Relaxed structures: P3221 SiO2(01-11) on I4/mmm Ca4Sb2O(001)

2 cells of SiO2(01-11) on 3 of Ca4Sb2O(001), with [2-1-10] along [010]; the film is strained by +2.6% and −4.0% in the plane and +0.7% along its normal. The learned potential PET-MAD placed the film on the substrate, for up to three pairs of terminations. DFT then relaxed up to 6 Å on each side of the interface, with the rest of the substrate held and the rest of the film rigid, and the same atoms of each slab alone.

The interface (36 Ca, 81 O, 18 Sb and 36 Si atoms), relaxed in r2SCAN+rVV10:
171
Lattice="4.679 0 0 0 14.0369 0 0 0 56" pbc="T T F"
Ca 0 0 6.736
Ca 0 4.679 6.736
Ca 0 9.357 6.736
Sb 2.336 2.341 6.972
Sb 2.336 7.02 6.972
Sb 2.336 11.699 6.972
O 0 4.677 9.205
O 0 9.356 9.205
O 0 14.035 9.205
Ca 0.001 2.338 9.262
Ca 2.338 4.676 9.261
Ca 0.001 7.017 9.262
Ca 2.338 9.355 9.261
Ca 0.001 11.696 9.262
Ca 2.338 14.034 9.261
Sb 2.339 2.34 11.529
Sb 2.339 7.019 11.529
Sb 2.339 11.697 11.529
Ca 0 0 11.951
Ca 0 4.679 11.951
Ca 0 9.358 11.951
Ca 2.339 2.34 14.705
Ca 2.339 7.019 14.705
Ca 2.339 11.697 14.705
Sb 0 0 15.127
Sb 0 4.679 15.127
Sb 0 9.358 15.127
Ca 2.339 0 17.391
Ca 0 2.34 17.391
O 2.339 2.34 17.391
Ca 2.339 4.679 17.391
Ca 0 7.019 17.391
O 2.339 7.019 17.391
Ca 2.339 9.358 17.391
Ca 0 11.697 17.391
O 2.339 11.697 17.391
Sb 0 0 19.655
Sb 0 4.679 19.655
Sb 0 9.358 19.655
Ca 2.339 2.34 20.078
Ca 2.339 7.019 20.078
Ca 2.339 11.697 20.078
Ca 0 0 22.831
Ca 0 4.679 22.831
Ca 0 9.358 22.831
Sb 2.339 2.34 23.254
Sb 2.339 7.019 23.254
Sb 2.339 11.697 23.254
O 0.005 9.314 25.099
O 4.655 4.677 25.317
Ca 4.677 7.057 25.314
O 0.019 0.069 25.428
Ca 0.024 11.6 25.368
Ca 2.357 13.998 25.385
Ca 4.676 2.354 25.529
Ca 2.315 4.699 25.49
Ca 2.353 9.291 25.781
Sb 2.416 11.821 27.495
Sb 2.333 2.208 28.017
Ca 0.047 13.923 28.002
Sb 0.139 7.762 28.18
Ca 4.242 4.777 28.992
Ca 0.147 10.754 29.154
O 0.134 12.849 29.943
O 2.487 5.49 29.976
Si 2.306 1.477 30.568
Si 0.226 8.116 30.669
O 1.125 9.519 30.989
O 3.069 11.271 31.048
O 2.774 0.005 31.087
O 0.49 4.326 31.123
O 0.82 1.675 31.208
Si 3.8 12.775 31.155
O 3.161 2.667 31.299
Si 1.653 5.525 31.298
O 3.502 8.621 31.355
O 0.789 6.892 31.568
Si 2.55 9.873 31.71
Si 4.671 2.934 31.799
O 4.57 12.7 32.576
O 2.462 5.261 32.671
O 2.422 10.067 33.308
O 0.074 3.093 33.393
Si 2.378 5.579 34.248
Si 4.665 12.678 34.177
O 2.891 1.582 34.405
O 0.555 8.622 34.416
O 3.23 6.91 34.606
Si 1.482 9.935 34.622
O 0.864 13.959 34.627
Si 3.783 2.908 34.677
O 0.564 11.271 34.728
O 0.892 5.942 34.751
O 3.204 12.942 34.805
O 2.877 4.219 34.964
Si 2.353 0.243 35.132
Si 0.035 7.266 35.121
O 0.042 2.73 35.964
O 2.382 9.749 35.964
O 2.38 0.512 36.717
O 0.041 7.53 36.717
Si 0.027 2.963 37.564
Si 2.366 9.982 37.564
O 2.878 5.987 37.759
O 0.539 13.005 37.759
O 0.889 4.282 37.926
O 3.229 11.3 37.926
Si 1.449 0.285 38.014
Si 3.789 7.304 38.014
O 3.229 3.31 38.099
O 0.89 10.329 38.099
O 0.543 1.605 38.269
O 2.882 8.623 38.269
Si 2.365 4.627 38.462
Si 0.026 11.646 38.462
O 2.382 0.058 39.309
O 0.042 7.076 39.309
O 2.38 4.858 40.062
O 0.041 11.876 40.062
Si 2.366 0.291 40.909
Si 0.027 7.309 40.909
O 0.539 3.314 41.104
O 2.878 10.333 41.104
O 3.229 1.609 41.271
O 0.889 8.628 41.271
O 0.89 0.638 41.444
Si 1.449 4.631 41.359
O 3.229 7.656 41.444
Si 3.789 11.65 41.359
O 0.543 5.951 41.614
O 2.882 12.969 41.614
Si 0.026 1.955 41.808
Si 2.365 8.973 41.808
O 2.382 4.404 42.655
O 0.042 11.422 42.655
O 0.041 2.185 43.408
O 2.38 9.204 43.408
Si 2.363 4.659 44.247
Si 0.024 11.677 44.247
O 2.823 0.664 44.323
O 0.483 7.682 44.323
O 3.235 5.961 44.595
O 0.896 12.979 44.595
Si 3.754 1.936 44.666
Si 1.414 8.954 44.666
O 0.89 5.007 44.788
O 3.229 12.025 44.788
O 2.884 3.296 45.022
O 0.544 10.315 45.022
Si 0.025 6.347 45.129
Si 2.365 13.366 45.129
O 4.653 1.604 45.955
O 2.314 8.623 45.955
O 0.086 6.699 46.683
O 2.426 13.717 46.683
Si 0.122 1.88 47.535
O 2.902 5.16 47.549
Si 2.461 8.898 47.535
O 0.562 12.178 47.549
O 0.982 3.279 47.623
O 3.322 10.297 47.623
Si 2.478 3.692 47.761
Si 0.139 10.711 47.761
O 3.374 2.441 48.119
Si 4.022 6.34 48.124
O 1.035 9.459 48.119
Si 1.683 13.359 48.124
O 0.713 0.66 48.338
O 3.053 7.678 48.338
O 0.209 5.809 49.263
O 2.549 12.827 49.263

The strained slab of P3221 SiO2(01-11) alone (72 O and 36 Si atoms), relaxed in r2SCAN+rVV10:
108
Lattice="4.679 0 0 0 14.0369 0 0 0 33.6" pbc="T T F"
O 2.627 6.166 7.29
O 0.288 13.185 7.289
O 0.743 4.254 8.132
O 3.083 11.273 8.133
O 3.412 2.438 8.29
O 1.072 9.457 8.29
Si 1.714 5.593 8.372
Si 4.054 12.613 8.371
Si 2.493 1.191 8.611
Si 0.154 8.21 8.611
O 1.026 1.651 8.851
Si 0.134 3.027 8.917
O 0.579 6.762 8.933
O 3.365 8.67 8.851
Si 2.474 10.046 8.918
O 2.918 13.781 8.933
O 2.424 5.202 9.82
O 0.084 12.22 9.82
O 4.631 3.292 10.498
O 2.292 10.311 10.498
Si 2.366 5.575 11.368
Si 0.026 12.593 11.367
O 2.886 1.617 11.487
O 0.547 8.636 11.487
O 3.224 6.921 11.706
O 0.884 13.939 11.706
Si 3.762 2.97 11.814
Si 1.423 9.988 11.814
O 0.891 5.959 11.887
O 3.23 12.978 11.887
Si 2.365 0.251 12.23
O 2.842 4.248 12.18
Si 0.025 7.27 12.23
O 0.502 11.267 12.18
O 0.059 2.721 13.073
O 2.398 9.74 13.073
O 2.397 0.503 13.826
O 0.057 7.521 13.826
Si 0.044 2.954 14.672
Si 2.383 9.973 14.672
O 2.895 5.978 14.867
O 0.555 12.996 14.867
O 0.906 4.273 15.035
O 3.245 11.291 15.035
Si 1.466 0.277 15.122
Si 3.806 7.295 15.122
O 3.246 3.301 15.207
O 0.906 10.32 15.207
O 0.559 1.596 15.377
O 2.899 8.614 15.377
Si 2.382 4.618 15.571
Si 0.043 11.637 15.571
O 2.398 0.049 16.418
O 0.059 7.067 16.418
O 2.397 4.849 17.171
O 0.057 11.867 17.171
Si 2.383 0.282 18.017
Si 0.044 7.3 18.017
O 0.555 3.305 18.213
O 2.895 10.324 18.213
O 3.245 1.601 18.38
O 0.906 8.619 18.38
Si 1.466 4.622 18.467
Si 3.806 11.641 18.467
O 0.906 0.629 18.552
O 3.246 7.647 18.552
O 0.559 5.942 18.722
O 2.899 12.96 18.722
Si 0.043 1.946 18.916
Si 2.382 8.964 18.916
O 2.398 4.395 19.763
O 0.059 11.413 19.763
O 0.057 2.176 20.516
O 2.397 9.195 20.516
O 2.84 0.655 21.432
Si 2.38 4.65 21.356
O 0.5 7.673 21.432
Si 0.04 11.668 21.356
O 3.252 5.952 21.703
O 0.912 12.97 21.703
Si 3.77 1.927 21.774
Si 1.431 8.945 21.774
O 0.906 4.998 21.897
O 3.246 12.016 21.897
O 2.9 3.287 22.13
O 0.561 10.306 22.13
Si 0.042 6.338 22.237
Si 2.382 13.357 22.237
O 4.67 1.595 23.064
O 2.33 8.614 23.064
O 0.103 6.69 23.792
O 2.442 13.708 23.792
Si 0.138 1.871 24.643
Si 2.478 8.889 24.643
O 0.999 3.27 24.731
O 2.918 5.151 24.657
O 3.338 10.288 24.731
O 0.579 12.169 24.657
Si 2.495 3.683 24.869
Si 0.156 10.702 24.869
O 3.391 2.432 25.228
Si 4.039 6.332 25.232
O 1.051 9.45 25.228
Si 1.699 13.35 25.232
O 0.73 0.651 25.446
O 3.07 7.669 25.446
O 0.226 5.8 26.371
O 2.566 12.818 26.371
